Relaxed crystal structures

Hf2GeSeS4 (P3m1), relaxed in HSE06:
{"group": "P3m1", "cell": {"a": 3.649, "c": 18.655}, "sites": [["Hf", "1a", 0, 0, 0], ["Hf", "1a", 0, 0, 0.3579], ["S", "1b", "1/3", "2/3", 0.9233], ["S", "1c", "2/3", "1/3", 0.0769], ["S", "1b", "1/3", "2/3", 0.2812], ["S", "1c", "2/3", "1/3", 0.4349], ["Ge", "1b", "1/3", "2/3", 0.6339], ["Se", "1a", 0, 0, 0.7099]]}

Zr2GeSeS4 (P3m1), relaxed in HSE06:
{"group": "P3m1", "cell": {"a": 3.672, "c": 18.298}, "sites": [["Zr", "1a", 0, 0, 0], ["Zr", "1a", 0, 0, 0.3604], ["S", "1b", "1/3", "2/3", 0.9217], ["S", "1c", "2/3", "1/3", 0.0786], ["S", "1b", "1/3", "2/3", 0.2821], ["S", "1c", "2/3", "1/3", 0.4392], ["Ge", "1b", "1/3", "2/3", 0.6305], ["Se", "1a", 0, 0, 0.7075]]}

Ti2GeSeS4 (P21/m), relaxed in HSE06:
{"group": "P2_1/m", "cell": {"a": 6.611, "b": 3.483, "c": 16.509, "beta": 97.33}, "sites": [["Ti", "2e", 0.0297, 0.25, 0.09], ["Ti", "2e", 0.0815, 0.75, 0.2693], ["S", "2e", 0.2191, 0.75, 0.0306], ["S", "2e", 0.8383, 0.75, 0.1492], ["S", "2e", 0.2733, 0.25, 0.2106], ["S", "2e", 0.8951, 0.25, 0.3317], ["Se", "2e", 0.3627, 0.75, 0.3931], ["Ge", "2e", 0.1481, 0.25, 0.4474]]}

Zr2GeSeS4 (P21/m), relaxed in HSE06:
{"group": "P2_1/m", "cell": {"a": 6.625, "b": 3.701, "c": 17.235, "beta": 94.89}, "sites": [["Zr", "2e", 0.0248, 0.25, 0.0927], ["Zr", "2e", 0.0753, 0.75, 0.2779], ["S", "2e", 0.2233, 0.75, 0.0297], ["S", "2e", 0.8268, 0.75, 0.156], ["S", "2e", 0.2728, 0.25, 0.2147], ["S", "2e", 0.8801, 0.25, 0.3437], ["Se", "2e", 0.3481, 0.75, 0.4025], ["Ge", "2e", 0.1304, 0.25, 0.4513]]}

Zr2GeSeS4 (R3m), relaxed in HSE06:
{"group": "R3m", "cell": {"a": 3.67, "c": 55.753}, "sites": [["Zr", "3a", 0, 0, 0], ["Zr", "3a", 0, 0, 0.1186], ["S", "3a", 0, 0, 0.3076], ["S", "3a", 0, 0, 0.6925], ["S", "3a", 0, 0, 0.4262], ["S", "3a", 0, 0, 0.8111], ["Ge", "3a", 0, 0, 0.212], ["Se", "3a", 0, 0, 0.9039]]}

Hf2GeTeS4 (P3m1), relaxed in HSE06:
{"group": "P3m1", "cell": {"a": 3.703, "c": 19.088}, "sites": [["Hf", "1a", 0, 0, 0], ["Hf", "1a", 0, 0, 0.3488], ["S", "1b", "1/3", "2/3", 0.9262], ["S", "1c", "2/3", "1/3", 0.0738], ["S", "1b", "1/3", "2/3", 0.275], ["S", "1c", "2/3", "1/3", 0.4226], ["Ge", "1b", "1/3", "2/3", 0.6268], ["Te", "1a", 0, 0, 0.7109]]}

Hf2GeAsS4 (P-3m1), relaxed in HSE06:
{"group": "P-3m1", "cell": {"a": 3.685, "c": 35.356}, "sites": [["Ge", "2c", 0, 0, 0.0345], ["As", "2d", "1/3", "2/3", 0.933], ["Hf", "2c", 0, 0, 0.2178], ["Hf", "2c", 0, 0, 0.4059], ["S", "2d", "1/3", "2/3", 0.1777], ["S", "2d", "1/3", "2/3", 0.7421], ["S", "2d", "1/3", "2/3", 0.3659], ["S", "2d", "1/3", "2/3", 0.554]]}

Zr2GeAsS4 (P-3m1), no spin, relaxed in HSE06:
{"group": "P-3m1", "cell": {"a": 3.706, "c": 34.905}, "sites": [["Ge", "2c", 0, 0, 0.035], ["As", "2d", "1/3", "2/3", 0.9324], ["Zr", "2c", 0, 0, 0.217], ["Zr", "2c", 0, 0, 0.4057], ["S", "2d", "1/3", "2/3", 0.1763], ["S", "2d", "1/3", "2/3", 0.7423], ["S", "2d", "1/3", "2/3", 0.365], ["S", "2d", "1/3", "2/3", 0.5537]]}

Zr2GeAsS4 (P-3m1), relaxed in HSE06:
{"group": "P-3m1", "cell": {"a": 3.706, "c": 34.94}, "sites": [["Ge", "2c", 0, 0, 0.0349], ["As", "2d", "1/3", "2/3", 0.9324], ["Zr", "2c", 0, 0, 0.2171], ["Zr", "2c", 0, 0, 0.4057], ["S", "2d", "1/3", "2/3", 0.1764], ["S", "2d", "1/3", "2/3", 0.7423], ["S", "2d", "1/3", "2/3", 0.365], ["S", "2d", "1/3", "2/3", 0.5537]]}
